Relaxed structures: amorphous SiO2/HfO2 with an oxide layer of 75% Ta and 25% Nd

Each slab has the added oxide between SiO2 below and HfO2 above. Learned potentials melted, quenched and relaxed it. DFT then relaxed only its middle, for up to 12 steps.

A slab (Hf24Nd2O114Si24Ta6), relaxed in r2SCAN:
170
Lattice="10.5 0 0 0 10.5 0 0 0 30" pbc="T T F"
O 0.493 5.216 5.248
O 2.573 7.153 5.436
O 10.473 7.84 5.691
O 10.097 2.412 5.852
Si 1.056 6.641 5.874
O 5.292 7.533 5.956
O 3.752 9.564 5.988
O 7.954 8.522 6.101
Si 0.107 3.94 6.24
O 7.368 5.939 6.316
Si 3.743 7.962 6.288
O 5.491 1.182 6.455
Si 6.806 7.455 6.571
Si 9.496 8.738 6.643
O 10.063 10.273 6.578
O 2.925 1.389 6.727
Si 4.159 0.345 6.88
O 1.523 3.655 6.944
O 8.011 1.134 6.988
Si 9.605 1.288 6.96
O 6.892 3.44 7.108
O 9.396 4.462 7.178
Si 7.82 4.749 7.341
Si 6.64 1.864 7.386
O 1.114 6.364 7.466
Si 2.595 2.684 7.618
O 3.906 3.559 7.937
O 3.295 7.754 7.852
O 6.683 7.696 8.183
O 9.544 8.254 8.204
O 5.128 5.672 8.405
O 4.412 10.347 8.416
O 10.08 1.79 8.454
Si 2.109 6.927 8.598
O 7.615 5.301 8.86
O 6.284 1.548 8.951
O 2.072 2.208 9.054
Si 4.027 4.717 9.058
Si 6.416 6.373 9.068
O 2.741 5.645 9.379
Si 5.35 0.39 9.595
Si 0.534 2.391 9.65
O 1.301 7.919 9.577
O 0.108 3.976 9.732
Si 10.167 7.925 9.677
O 9.751 6.437 10.114
O 6.111 9.638 10.241
O 4.431 3.968 10.46
O 6.255 6.902 10.571
O 4.518 1.198 10.726
Si 10.059 5.025 10.827
O 9.691 8.935 10.844
O 0.41 1.792 11.11
O 8.525 4.556 11.339
Si 6.158 8.382 11.258
Si 4.741 2.664 11.361
O 6.278 2.803 11.895
O 4.746 8.322 12.046
O 0.522 5.13 12.099
O 7.441 8.59 12.182
Si 8.973 9.167 12.296
O 3.81 2.561 12.703
Ta 7.367 4.118 12.711
O 9.024 0.16 12.805
Nd 10.328 1.915 13.269
O 6.478 5.64 13.365
O 9.656 8.168 13.456
Si 3.997 8.472 13.462
O 2.522 7.964 13.551
O 8.769 3.744 13.845
Nd 1.663 5.864 13.857
O 4.253 10.05 13.908
O 1.832 1.045 14.15
Ta 3.559 1.3 14.078
O 3.893 5.422 14.125
Si 5.293 6.034 14.53
O 5.033 7.735 14.576
O 1.065 3.697 14.728
O 6.586 3.236 14.751
Si 9.017 7.819 14.911
O 7.473 8.291 14.961
O 9.144 6.224 15.144
O 6.398 0.517 15.291
O 10.086 0.965 15.575
O 4.376 2.022 15.631
Si 6.032 2.076 15.716
Hf 7.921 4.734 15.739
O 6.088 5.699 15.872
Ta 6.118 9.251 15.871
O 9.772 8.628 16.129
Ta 0.74 3.693 16.532
O 9.386 3.657 16.611
O 1.842 9.575 16.633
Ta 0.112 10.218 16.72
O 1.637 5.331 16.919
O 4.571 9.108 16.979
O 1.59 2.135 17.157
O 6.681 2.323 17.161
O 7.238 9.349 17.342
O 7.873 5.48 17.663
Hf 2.97 8.911 18.155
O 3.673 6.979 18.545
O 0.076 0.329 18.575
O 2.902 0.365 18.939
O 3.12 3.763 18.934
O 0.585 3.929 18.879
Hf 2.151 5.648 18.901
O 1.107 7.465 18.914
O 5.656 0.39 19.034
O 5.816 4.04 19.046
Hf 1.911 2.131 19.146
Hf 6.815 2.147 19.132
O 6.417 7.277 19.243
Ta 7.201 5.444 19.326
Hf 7.063 9.332 19.326
O 8.081 0.682 19.817
O 8.191 3.541 19.758
O 8.898 8.804 19.968
O 3.541 8.916 20.236
O 8.849 5.9 20.277
Hf 9.906 0.164 20.442
Hf 4.67 7.237 20.434
Hf 10.317 7.435 20.428
Hf 4.32 0.328 20.517
Hf 4.413 3.85 20.543
Hf 9.954 4.046 20.479
O 3.411 5.643 20.667
O 0.395 2.059 20.772
O 3.255 2.089 20.789
O 5.807 2.162 20.944
O 0.783 5.613 20.919
O 5.953 5.543 21.036
O 5.913 9.147 21.006
O 0.683 9.182 21.041
O 4.729 0.365 22.627
O 9.979 0.362 22.623
O 4.729 3.869 22.63
O 9.98 3.863 22.619
O 4.728 7.365 22.63
O 9.977 7.362 22.62
O 2.008 0.361 22.827
O 7.258 0.361 22.814
O 2.01 3.86 22.824
O 7.259 3.861 22.815
O 2.009 7.363 22.825
O 7.255 7.359 22.822
Hf 0.896 2.111 23.109
Hf 6.144 2.111 23.105
Hf 0.896 5.611 23.105
Hf 6.141 5.609 23.113
Hf 0.895 9.11 23.108
Hf 6.144 9.111 23.107
Hf 3.483 0.361 24.215
Hf 8.729 0.359 24.206
Hf 3.481 3.861 24.216
Hf 8.732 3.858 24.204
Hf 3.481 7.361 24.217
Hf 8.732 7.357 24.206
O 2.336 2.111 24.641
O 4.779 2.114 24.582
O 7.585 2.109 24.628
O 10.027 2.114 24.579
O 2.335 5.612 24.636
O 4.778 5.612 24.591
O 7.586 5.607 24.634
O 10.027 5.608 24.577
O 2.337 9.112 24.64
O 4.78 9.114 24.586
O 7.587 9.112 24.629
O 10.028 9.107 24.58

A slab (Hf24Nd2O114Si24Ta6), relaxed in r2SCAN:
170
Lattice="10.5 0 0 0 10.5 0 0 0 30" pbc="T T F"
O 1.396 0.926 5.393
O 4.021 1.155 5.435
O 2.792 8.955 5.44
O 6.609 2.054 5.589
O 0.823 3.657 5.699
O 9.337 1.757 5.841
Si 2.76 0.124 5.854
O 4.261 6.503 5.89
O 4.731 3.863 5.964
Si 0.438 2.083 6.083
Si 5.057 2.26 6.121
O 1.676 6.366 6.288
Si 2.963 7.455 6.271
O 9.622 5.495 6.5
Si 7.914 2.068 6.594
Si 0.707 5.04 6.637
Si 5.08 5.308 6.689
O 6.716 5.609 6.701
O 8.079 3.522 7.298
Si 8.201 5.135 7.27
O 2.84 0.066 7.473
O 0.707 1.94 7.665
O 5.08 1.998 7.734
O 3.342 8.028 7.748
O 7.493 1.018 7.785
O 5.368 9.921 8.048
O 1.086 4.467 8.149
O 4.499 5.243 8.218
Si 3.788 9.513 8.241
Si 6.01 0.874 8.463
O 8.447 5.785 8.727
Si 0.792 3.009 8.868
O 2.133 2.559 9.746
Si 4.251 5.579 9.793
O 0.222 6.561 9.759
O 3.597 9.589 9.839
Si 9.108 6.467 10.016
O 6.033 0.957 10.052
O 10.344 2.868 10.203
O 4.609 7.134 10.169
O 2.665 5.487 10.311
O 8.559 8 10.281
O 5.331 4.627 10.549
Si 1.454 6.483 10.817
Si 3.724 8.329 10.827
Si 1.228 2.408 11.114
O 2.193 7.894 11.094
O 8.123 0.094 11.348
O 8.743 5.504 11.275
Si 6.748 1.039 11.49
Si 8.378 8.982 11.574
O 6.708 2.627 11.831
O 1.252 1.044 11.925
Si 5.774 3.988 11.983
O 1.623 3.615 12.145
O 0.59 6.299 12.205
O 4.388 8.777 12.217
O 7.057 8.453 12.372
O 9.694 8.674 12.518
O 5.917 0.304 12.682
O 4.387 3.82 12.75
O 6.754 4.997 12.835
Si 8.37 5.137 12.813
Si 5.744 9.207 12.973
Si 10.254 7.276 13.187
O 9.07 3.885 13.549
Ta 2.654 4.052 13.661
O 8.873 6.482 13.7
O 2.644 5.96 13.849
Nd 1.766 0.226 13.944
O 3.028 2.223 14.324
O 0.66 7.666 14.433
O 5.693 8.825 14.53
O 2.852 8.569 14.576
O 1.063 3.97 14.785
O 0.168 1.391 14.984
Si 2.214 7.077 14.955
Ta 9.92 3.062 15.127
O 3.997 4.178 15.333
O 3.715 0.305 15.481
O 8.131 2.079 15.555
Nd 7.612 7.747 15.829
O 3.868 6.893 15.924
Ta 4.146 2.207 15.996
Ta 4.166 9.029 16.021
O 8.316 9.855 16.178
O 1.545 6.361 16.33
O 6.407 5.915 16.5
O 5.74 1.009 16.576
Ta 4.72 5.336 16.677
Ta 7.557 0.921 16.829
O 9.691 3.687 16.877
O 5.472 3.443 17.068
O 5.751 8.691 17.085
O 2.824 2.461 17.179
O 9.578 7.239 17.188
O 2.741 9.008 17.195
Si 0.482 6.512 17.494
O 7.793 2.206 18.448
O 4.079 5.07 18.534
O 0.544 5.173 18.528
O 0.942 7.538 18.726
O 7.795 10.168 18.699
O 0.715 2.461 18.888
Hf 9.479 3.555 18.913
O 7.741 4.77 18.934
O 7.649 7.651 18.866
O 0.641 10.028 18.915
O 4.215 7.628 18.972
Hf 9.464 8.721 19.018
O 4.278 10.178 18.986
Hf 2.495 3.361 19.084
Hf 6.116 3.443 19.067
O 4.301 2.565 19.216
Hf 5.917 8.741 19.174
Hf 2.558 8.869 19.192
Hf 7.723 6.186 20.347
Hf 7.801 0.838 20.381
Hf 0.677 0.932 20.352
Hf 0.773 6.162 20.434
Hf 4.207 6.179 20.374
Hf 4.288 0.976 20.452
O 6.192 2.022 20.543
O 9.401 2.044 20.472
O 9.547 7.294 20.454
O 2.432 1.999 20.596
O 2.434 4.739 20.677
O 5.865 4.731 20.717
O 9.616 4.743 20.749
O 5.972 7.245 20.661
O 2.457 7.304 20.7
O 9.405 9.932 20.801
O 6.062 9.989 20.838
O 2.473 10.05 20.859
O 0.73 0.613 22.481
O 4.239 0.613 22.483
O 7.729 0.613 22.484
O 0.734 5.864 22.481
O 4.238 5.862 22.482
O 7.732 5.863 22.482
O 0.734 3.333 22.67
O 4.236 3.332 22.672
O 7.738 3.333 22.674
O 0.73 8.584 22.684
O 4.233 8.583 22.681
O 7.728 8.582 22.683
Hf 2.486 4.447 22.959
Hf 5.986 4.45 22.959
Hf 9.485 4.448 22.96
Hf 2.481 9.695 22.965
Hf 5.981 9.7 22.97
Hf 9.478 9.696 22.967
Hf 0.732 1.86 24.064
Hf 4.234 1.861 24.066
Hf 7.734 1.862 24.068
Hf 0.73 7.107 24.07
Hf 4.232 7.108 24.07
Hf 7.728 7.107 24.071
O 2.482 0.561 24.437
O 5.982 0.565 24.447
O 9.479 0.562 24.44
O 2.481 5.808 24.437
O 5.983 5.81 24.441
O 9.482 5.81 24.439
O 2.483 3.003 24.484
O 5.984 3.007 24.485
O 9.486 3.006 24.49
O 2.481 8.251 24.493
O 5.979 8.254 24.499
O 9.478 8.252 24.495

A slab (Hf24Nd2O114Si24Ta6), relaxed in r2SCAN:
170
Lattice="10.5 0 0 0 10.5 0 0 0 30" pbc="T T F"
O 1.267 0.123 5.38
O 0.49 7.967 5.484
O 6.557 0.323 5.574
O 2.345 2.781 5.552
O 9.202 10.196 5.621
O 3.813 0.568 5.692
O 9.549 5.747 5.873
Si 2.338 1.19 6.009
O 1.743 5.409 6.037
O 5.148 8.707 5.981
Si 0.176 9.542 5.952
O 7.135 4.186 6.198
Si 5.132 10.328 6.237
O 4.388 4.452 6.265
Si 0.481 6.482 6.27
O 7.004 6.656 6.293
Si 2.765 4.144 6.407
Si 7.849 10.387 6.505
Si 8.097 5.47 6.573
Si 6.256 7.944 6.912
Si 5.749 4.013 7.088
O 7.51 8.94 7.176
O 1.971 1.234 7.593
O 5.652 2.505 7.642
O 0.181 9.492 7.566
O 7.8 0.941 7.767
O 0.517 6.892 7.844
O 5.297 0.058 7.863
O 2.685 3.723 7.977
O 8.501 5.274 8.149
O 5.387 7.601 8.243
Si 6.307 1.23 8.414
O 5.978 4.854 8.479
Si 0.326 8.301 8.634
Si 2.272 2.344 8.723
O 1.837 8.626 9.162
Si 7.316 5.157 9.314
O 0.858 2.665 9.414
O 3.295 1.72 9.834
Si 5.48 7.475 9.823
O 9.691 8.227 9.828
O 6.752 1.563 9.944
O 6.758 6.467 10.14
O 3.92 7.282 10.272
O 7.707 4.002 10.364
Si 2.692 8.347 10.482
O 5.822 8.798 10.717
Si 7.818 2.447 10.84
O 9.401 2.095 10.925
Si 0.487 2.445 10.962
O 3.085 9.801 11.179
Si 3.008 0.969 11.294
O 1.684 7.665 11.521
Si 9.405 8.197 11.458
O 1.394 1.23 11.556
O 0.966 3.793 11.739
O 9.728 6.721 12.083
O 7.891 8.41 12.073
Si 6.287 8.465 12.23
O 10.325 9.346 12.152
O 7.334 2.218 12.349
O 3.956 1.516 12.444
O 3.222 5.272 12.518
O 5.546 6.982 12.735
Si 1.848 4.4 12.97
Ta 1.413 8.762 13.125
Si 3.967 6.525 13.274
O 5.837 9.456 13.409
O 3.138 7.861 13.509
Si 10.128 6.404 13.639
O 0.863 5.407 13.724
Si 7.366 2.416 13.937
O 2.242 3.304 14.05
O 6.535 3.78 14.225
O 0.314 7.784 14.26
O 1.976 10.131 14.277
Nd 4.286 2.599 14.411
O 8.9 2.356 14.545
O 8.91 5.944 14.517
O 6.458 1.232 14.592
O 4.331 5.927 14.75
Nd 6.771 5.994 14.761
Ta 5.996 9.891 15.295
O 7.644 8.943 15.363
O 5.001 8.373 15.912
O 4.177 0.55 16.038
Ta 10.116 2.478 16.01
O 1.227 1.532 16.113
Hf 2.105 10.252 16.24
O 2.365 7.801 16.377
O 10.159 4.213 16.553
Ta 4.009 6.803 16.614
O 5.415 3.15 16.749
O 0.198 9.501 16.789
O 3.295 4.954 16.905
O 5.894 5.972 16.899
O 6.676 0.156 17.043
Hf 8.622 9.296 17.083
O 9.137 1.674 17.348
O 9.411 7.473 17.578
Hf 5.14 1.437 17.706
Hf 0.943 7.819 17.89
O 8.147 4.9 18.052
Hf 6.127 4.406 18.184
O 2.491 9.577 18.207
O 3.368 2.372 18.335
O 1.213 5.724 18.276
O 7.074 8.388 18.261
O 0.995 3.159 18.465
Ta 2.752 4.147 18.502
O 3.895 7.021 18.5
Ta 10.06 4.658 18.556
O 6.673 2.494 18.887
O 8.696 10.125 18.971
Hf 8.007 6.796 19.087
O 4.939 0.126 19.342
Hf 8.47 1.7 19.333
O 4.402 4.595 19.419
O 6.378 5.902 19.735
O 0.564 8.561 19.687
O 9.671 5.972 19.819
O 9.562 3.307 19.894
Hf 6.589 9.555 19.89
Hf 3.293 9.539 19.996
Hf 1.137 2.325 20.345
Hf 4.453 6.472 20.416
O 5.139 8.327 20.422
O 10.161 0.946 20.496
O 2.171 4.079 20.578
O 2.369 0.741 20.737
O 8.067 8.153 20.715
Hf 9.786 9.524 20.689
O 7.511 0.654 20.809
O 2.786 7.728 20.811
O 0.94 2.567 22.404
O 6.186 2.573 22.409
O 0.932 6.071 22.407
O 6.184 6.067 22.394
O 0.933 9.562 22.409
O 6.187 9.563 22.402
O 3.464 2.565 22.602
O 8.713 2.57 22.597
O 3.458 6.067 22.596
O 8.711 6.07 22.606
O 3.461 9.565 22.597
O 8.712 9.57 22.61
Hf 2.349 0.815 22.888
Hf 7.6 0.82 22.893
Hf 2.348 4.316 22.887
Hf 7.597 4.32 22.887
Hf 2.343 7.816 22.891
Hf 7.599 7.819 22.887
Hf 4.933 2.567 23.992
Hf 10.184 2.569 23.986
Hf 4.934 6.066 23.979
Hf 10.182 6.068 23.995
Hf 4.933 9.564 23.985
Hf 10.184 9.568 23.996
O 0.977 0.818 24.359
O 3.786 0.815 24.416
O 6.226 0.816 24.36
O 9.037 0.825 24.421
O 0.977 4.32 24.359
O 3.786 4.318 24.413
O 6.227 4.323 24.36
O 9.035 4.317 24.416
O 0.976 7.819 24.369
O 3.785 7.816 24.412
O 6.226 7.813 24.355
O 9.034 7.819 24.421

A slab (Hf24Nd2O114Si24Ta6), relaxed in r2SCAN:
170
Lattice="10.5 0 0 0 10.5 0 0 0 30" pbc="T T F"
O 7.506 3.908 5.269
O 10.264 2.8 5.546
O 5.923 6.235 5.459
Si 6.281 4.722 6.03
Si 8.931 3.667 6.055
O 4.933 3.802 6.102
O 3.517 6.931 6.088
O 5.306 8.948 6.101
O 1.143 0.468 6.176
O 2.437 2.69 6.183
Si 5.055 7.336 6.324
O 4.754 1.205 6.394
O 9.44 5.187 6.365
Si 0.943 2.064 6.462
O 1.452 8.335 6.583
Si 3.985 2.627 6.731
O 1.377 5.684 6.907
Si 2.263 7.018 7.091
Si 4.836 10.209 7.059
Si 1.723 9.815 7.161
O 8.547 2.899 7.438
O 6.855 5.044 7.519
O 3.308 9.922 7.486
Si 10.419 5.594 7.586
O 5.298 7.05 7.911
O 0.447 2.175 8.031
O 3.798 2.827 8.336
O 10.167 6.987 8.363
O 5.816 10.239 8.365
Si 6.586 6.3 8.504
Si 9.658 3 8.616
O 7.691 7.498 8.569
O 1.031 9.946 8.583
O 2.628 7.058 8.671
O 10.247 4.505 8.768
Si 9.082 7.515 9.41
O 4.171 4.857 9.828
Si 5.395 0.275 9.929
Si 4.03 3.164 9.866
O 6.656 5.53 9.919
O 9.585 8.921 9.949
Si 3.193 6.217 9.965
O 9.187 2.547 10.072
Si 0.532 9.65 10.085
O 5.098 1.915 10.182
O 4.084 9.965 10.485
O 1.847 5.575 10.599
O 8.972 6.526 10.715
O 1.691 8.752 10.749
O 2.724 3.019 10.835
O 6.677 10.301 10.797
O 3.842 7.347 10.954
O 0.201 0.332 11.143
Si 7.65 5.651 11.164
Si 3.218 8.842 11.3
Si 1.901 4.249 11.526
Si 9.422 3.149 11.575
O 0.348 3.903 11.747
O 8.272 4.283 11.777
O 6.949 6.451 12.31
Si 6.933 10.216 12.41
Si 9.922 0.44 12.591
O 9.354 1.963 12.631
O 8.541 10.061 12.657
O 6.162 1.031 12.945
O 2.607 4.728 12.896
O 3.091 9.205 12.884
O 6.243 8.903 13.073
O 4.667 3.234 13.363
Nd 9.794 6.248 13.529
O 0.806 7.835 13.712
O 0.473 0.104 13.774
Si 3.908 4.591 13.866
O 4.87 5.898 13.902
Si 5.673 2.13 14.016
Ta 6.28 7.224 13.988
O 9.837 4.142 14.334
Ta 1.84 9.216 14.398
O 6.973 2.901 14.589
O 7.914 6.776 14.626
O 3.303 4.422 15.345
O 5.114 1.426 15.378
O 2.91 7.962 15.519
O 2.599 0.156 15.575
O 5.974 8.068 15.724
O 7.469 0.056 15.791
O 10.117 6.113 16.004
Ta 9.626 4.156 16.133
O 9.222 2.179 16.199
O 0.498 9.093 16.16
Hf 7.158 2.135 16.378
Nd 0.654 0.891 16.742
Ta 6.683 9.361 16.923
O 2.78 2.489 17.033
O 7.904 4.096 17.046
Hf 3.977 0.86 17.063
O 0.664 3.731 17.132
Ta 3.767 4.109 17.149
O 4.319 6.082 17.14
O 5.419 3.392 17.174
Ta 3.538 7.726 17.244
Hf 10.415 7.614 17.27
O 4.611 9.371 17.292
O 8.408 8.524 17.44
O 6.21 0.778 17.742
O 1.873 7.244 18.049
O 2.354 0.097 18.302
O 9.726 5.589 18.643
O 9.725 0.409 18.652
O 2.786 4.699 18.852
O 6.617 6.046 18.892
O 4.265 1.687 19.078
Hf 0.754 4.121 19.077
Hf 7.687 4.324 19.086
O 6.547 9.251 19.087
O 10.243 8.145 19.312
O 4.147 7.687 19.437
Hf 8.595 9.327 19.371
O 9.472 3.201 19.558
O 6.774 2.728 19.673
Hf 6.001 0.913 19.85
O 1.349 2.396 19.922
Hf 2.726 0.809 20.106
Hf 2.97 6.274 20.172
Hf 6.051 7.183 20.272
Hf 9.979 1.424 20.354
Hf 9.604 6.588 20.416
O 8.115 0.315 20.723
O 0.994 5.54 20.684
O 8.021 7.86 20.671
O 4.64 5.577 20.827
O 0.942 0.039 20.858
O 8.148 5.235 20.851
O 4.482 10.457 20.853
O 2.782 6.576 22.439
O 6.28 6.58 22.438
O 9.786 6.576 22.442
O 2.783 1.328 22.455
O 6.284 1.332 22.455
O 9.784 1.327 22.456
O 2.783 4.046 22.64
O 9.787 4.046 22.638
O 6.285 4.051 22.642
O 2.782 9.301 22.646
O 6.285 9.305 22.65
O 9.782 9.301 22.646
Hf 1.035 5.163 22.921
Hf 4.533 5.162 22.92
Hf 8.037 5.162 22.919
Hf 1.033 10.415 22.938
Hf 4.533 10.415 22.937
Hf 8.034 10.416 22.939
Hf 2.784 2.578 24.037
Hf 6.285 2.58 24.037
Hf 9.786 2.58 24.037
Hf 2.782 7.822 24.028
Hf 6.283 7.823 24.028
Hf 9.783 7.824 24.029
O 1.037 1.281 24.414
O 4.535 1.281 24.413
O 8.035 1.283 24.414
O 1.036 6.527 24.398
O 4.532 6.525 24.396
O 8.032 6.528 24.392
O 1.034 3.725 24.456
O 4.533 3.724 24.453
O 8.037 3.725 24.452
O 1.031 8.968 24.459
O 4.531 8.967 24.457
O 8.034 8.969 24.461

A slab (Hf24Nd2O114Si24Ta6), relaxed in r2SCAN:
170
Lattice="10.5 0 0 0 10.5 0 0 0 30" pbc="T T F"
O 0.204 5.249 5.412
O 2.096 7.242 5.545
O 9.776 2.42 5.666
O 7.091 1.838 5.812
O 10 7.893 5.767
O 7.37 8.236 5.75
O 4.869 7.239 5.881
O 8.949 10.359 5.876
Si 0.604 6.722 6.032
Si 10.411 3.842 6.249
Si 8.625 1.405 6.298
Si 8.78 8.806 6.348
O 4.255 3.054 6.417
Si 3.409 7.758 6.39
O 3.461 9.398 6.414
Si 6.324 7.329 6.603
Si 5.748 2.313 6.7
O 1.421 3.504 6.831
O 7.015 5.874 6.792
O 5.224 0.851 7.221
O 9.135 4.276 7.161
Si 2.862 2.906 7.338
Si 3.783 0.12 7.445
O 2.651 1.291 7.408
O 6.499 3.457 7.572
Si 7.624 4.631 7.616
O 0.657 6.54 7.65
O 8.755 1.414 7.941
O 3.221 7.095 7.868
O 8.639 8.682 7.997
O 6.136 8.044 8.066
Si 1.826 6.92 8.691
O 3.176 3.6 8.797
O 3.758 9.966 8.906
Si 7.291 8.768 8.956
O 7.843 4.937 9.179
O 7.026 10.352 9.204
O 1.595 8.375 9.35
Si 8.134 1.054 9.385
O 1.766 5.708 9.712
Si 2.88 4.602 10.003
Si 2.76 9.299 10.003
O 7.436 2.406 10.052
O 4.25 5.394 10.288
O 7.852 8.012 10.316
O 9.253 0.553 10.418
Si 7.641 3.994 10.494
O 1.964 10.445 10.829
O 3.647 8.376 10.961
O 2.366 3.835 11.319
O 6.277 4.298 11.338
O 8.797 4.283 11.588
Si 5.103 5.398 11.659
Si 8.686 7.878 11.75
O 5.688 9.743 11.93
O 5.513 6.916 11.955
O 10.261 7.454 12.01
Si 9.119 0.388 12.057
Si 4.818 8.402 12.101
Nd 5.868 1.404 12.433
O 8.651 9.368 12.386
Si 1.549 10.495 12.389
O 0.127 0.716 12.597
O 8.013 1.373 12.628
O 8.01 6.627 12.567
Si 2.592 4.554 12.778
O 4.242 4.646 12.835
Si 8.621 5.169 12.971
O 2.034 6.04 13.012
O 2.857 0.518 13.221
O 1.456 9.045 13.176
O 4.14 8.423 13.553
O 10.044 5.287 13.74
O 1.818 3.535 13.765
Ta 0.632 7.247 13.766
O 7.524 4.456 13.958
O 5.96 2.063 14.623
Ta 3.013 9.574 14.595
O 9.896 7.952 14.924
Ta 0.725 4.066 15.23
O 2.148 7.995 15.274
O 4.654 10.11 15.453
Ta 6.702 3.911 15.578
O 4.944 4.44 15.66
O 0.925 5.853 15.667
O 9.719 3.13 15.775
O 2.111 0.271 15.854
O 7.482 10.263 15.864
Ta 5.979 0.761 16.087
O 2.126 3.445 16.369
O 7.302 2.399 16.76
O 7.271 5.212 16.773
Nd 9.17 8.965 16.906
Hf 1.647 7.121 17.14
O 4.806 2.286 17.181
Ta 3.739 4.042 17.209
O 3.263 5.85 17.164
Si 1.424 0.139 17.309
O 10.434 0.816 17.339
O 1.048 9.072 17.419
Hf 9.275 2.438 17.688
O 10.258 6.959 17.927
O 5.843 0.196 18.031
O 7.486 7.833 18.14
O 0.111 3.806 18.244
O 2.345 0.613 18.543
O 5.38 4.338 18.582
Hf 6.963 5.895 18.727
O 8.145 0.895 18.783
Hf 6.238 2.126 18.812
O 7.819 3.653 18.797
O 2.916 3.862 19.045
Hf 6.152 9.008 19.135
O 2.007 7.239 19.178
O 5.293 7.155 19.309
Hf 1.121 3.694 19.888
O 8.748 5.899 19.939
Hf 10.398 7.183 19.875
O 9.738 9.164 19.948
O 4.382 9.436 20.023
O 4.587 2.04 20.09
O 9.749 2.376 20.234
Hf 3.085 0.503 20.351
Hf 4.564 4.19 20.45
Hf 3.45 7.616 20.481
Hf 8.829 0.3 20.553
Hf 8.463 3.899 20.632
O 6.507 5.122 20.728
O 0.822 5.492 20.742
O 7.149 9.501 20.74
O 7.106 2.26 20.838
O 1.804 2.062 20.87
O 2.05 9.208 20.913
O 3.544 5.698 21.028
O 5.2 0.405 22.426
O 10.452 0.406 22.425
O 5.2 3.906 22.427
O 10.451 3.905 22.422
O 5.201 7.404 22.424
O 10.45 7.411 22.424
O 2.48 0.41 22.619
O 7.73 0.403 22.624
O 2.479 3.909 22.621
O 7.727 3.902 22.621
O 2.478 7.411 22.616
O 7.729 7.407 22.622
Hf 1.365 2.159 22.907
Hf 6.614 2.152 22.91
Hf 1.365 5.66 22.904
Hf 6.615 5.654 22.909
Hf 1.362 9.16 22.905
Hf 6.614 9.155 22.91
Hf 3.948 0.406 24.011
Hf 9.202 0.404 24.012
Hf 3.951 3.907 24.012
Hf 9.202 3.904 24.008
Hf 3.948 7.408 24.007
Hf 9.201 7.407 24.01
O 2.803 2.159 24.436
O 5.245 2.155 24.384
O 8.055 2.155 24.438
O 10.496 2.158 24.38
O 2.805 5.66 24.431
O 5.247 5.659 24.384
O 8.057 5.654 24.433
O 10.497 5.659 24.378
O 2.798 9.159 24.435
O 5.239 9.155 24.378
O 8.05 9.156 24.443
O 10.492 9.16 24.38
